Relaxed structures from a DFT study of gaseous TiEt; name: ethyltitanium

They can include metastable forms and fragments. An ion may have rearranged or come apart. Learned potentials proposed many of the starting structures.

The neutral form of TiEt (2 C, 5 H and 1 Ti atoms, quartet), relaxed in ωB97X-D3(BJ):
8
pbc="F F F"
Ti -0.748 -1 2.096
C 0.126 -0.222 -0.787
C -0.048 0.37 0.62
H -0.818 -0.619 -1.178
H 0.843 -1.05 -0.791
H 0.486 0.512 -1.518
H -0.748 1.22 0.586
H 0.908 0.79 0.971

The cation of TiEt (2 C, 5 H and 1 Ti atoms, charge +1, triplet), relaxed in ωB97X-D3(BJ):
8
pbc="F F F"
Ti -1.214 -0.93 1.237
C 0.141 -0.238 -0.637
C 0.058 0.549 0.659
H -0.505 -1.189 -0.629
H 1.131 -0.636 -0.857
H -0.243 0.291 -1.508
H -0.376 1.543 0.54
H 1.007 0.61 1.195

The anion of TiEt (2 C, 5 H and 1 Ti atoms, charge -1, triplet), relaxed in ωB97X-D3(BJ):
8
pbc="F F F"
Ti -0.744 -1.052 2.179
C 0.123 -0.191 -0.811
C -0.042 0.339 0.622
H -0.825 -0.583 -1.201
H 0.836 -1.023 -0.847
H 0.476 0.561 -1.535
H -0.743 1.195 0.62
H 0.92 0.753 0.975
